Relaxed structures: I-42m Cu2WS4(001) on P4/nmm WO3(001)

1 cell of Cu2WS4(001) on 1 of WO3(001), with [100] along [100]; the film is strained by −1.8% and −1.8% in the plane and +2.4% along its normal. The learned potential PET-MAD placed the film on the substrate, for up to three pairs of terminations. DFT then relaxed up to 6 Å on each side of the interface, with the rest of the substrate held and the rest of the film rigid, and the same atoms of each slab alone.

The interface (8 Cu, 36 O, 16 S and 16 W atoms), relaxed in r2SCAN+rVV10:
76
Lattice="5.3025 0 0 0 5.3025 0 0 0 57.6" pbc="T T F"
O 0 2.65 6.972
W 0.006 2.653 8.657
O 1.351 1.299 8.932
O 3.949 1.298 8.934
O 1.346 4.006 8.922
O 3.942 3.998 8.922
W 2.656 0.001 9.348
O 5.3 2.655 10.98
O 2.653 5.3 11.066
W 0 2.651 12.735
O 1.326 1.326 12.991
O 3.977 1.326 12.991
O 1.326 3.977 12.991
O 3.977 3.977 12.991
W 2.651 0 13.248
O 0 2.651 14.902
O 2.651 0 15.001
W 0 2.651 16.655
O 1.326 1.326 16.912
O 3.977 1.326 16.912
O 1.326 3.977 16.912
O 3.977 3.977 16.912
W 2.651 0 17.168
O 0 2.651 18.822
O 2.651 0 18.921
W 0 2.651 20.575
O 1.326 1.326 20.832
O 3.977 1.326 20.832
O 1.326 3.977 20.832
O 3.977 3.977 20.832
W 2.651 0 21.089
O 0 2.651 22.743
O 2.651 0 22.842
W 0 2.651 24.496
O 1.326 1.326 24.752
O 3.977 1.326 24.752
O 1.326 3.977 24.752
O 3.977 3.977 24.752
W 2.651 0 25.038
O 0.005 2.653 26.685
O 2.65 0 26.783
W 5.3 2.651 28.409
O 1.296 1.345 28.83
O 3.997 1.363 28.819
O 1.317 3.941 28.833
O 4.02 3.967 28.819
W 2.648 5.301 29.09
O 2.664 0.003 30.779
S 2.835 2.58 32.396
S 0.09 5.139 32.396
Cu 4.11 1.212 33.706
Cu 1.46 3.865 33.705
W 4.112 3.862 33.698
S 0.088 2.585 35.016
S 2.837 5.137 35.013
S 2.746 2.489 37.538
S 0.191 5.242 37.535
W 1.466 1.214 38.848
Cu 4.117 1.211 38.849
Cu 1.467 3.865 38.846
S 0.191 2.489 40.159
S 2.738 5.238 40.162
S 2.842 2.591 42.708
S 0.094 5.14 42.711
Cu 4.118 1.214 44.019
Cu 1.465 3.862 44.022
W 4.117 3.865 44.021
S 0.087 2.586 45.335
S 2.842 5.14 45.333
S 2.738 2.485 47.925
S 0.191 5.239 47.931
W 1.466 1.211 49.249
Cu 4.117 1.216 49.233
Cu 1.471 3.864 49.236
S 0.188 2.49 50.556
S 2.746 5.235 50.559

The strained slab of I-42m Cu2WS4(001) alone (8 Cu, 16 S and 4 W atoms), relaxed in r2SCAN+rVV10:
28
Lattice="5.3025 0 0 0 5.3025 0 0 0 32" pbc="T T F"
S 2.843 2.598 6.877
S 0.102 5.156 6.876
Cu 4.123 1.227 8.196
Cu 1.472 3.875 8.2
W 4.124 3.878 8.185
S 0.094 2.601 9.505
S 2.847 5.152 9.505
S 2.75 2.502 12.102
S 0.195 5.255 12.099
W 1.471 1.228 13.412
Cu 4.121 1.225 13.413
Cu 1.472 3.879 13.411
S 0.196 2.503 14.724
S 2.743 5.252 14.726
S 2.847 2.604 17.272
S 0.099 5.154 17.275
Cu 4.123 1.228 18.584
Cu 1.47 3.876 18.586
W 4.122 3.879 18.585
S 0.092 2.6 19.899
S 2.847 5.154 19.897
S 2.743 2.499 22.49
S 0.195 5.252 22.496
W 1.471 1.225 23.814
Cu 4.121 1.23 23.798
Cu 1.476 3.877 23.8
S 0.192 2.503 25.12
S 2.75 5.249 25.124
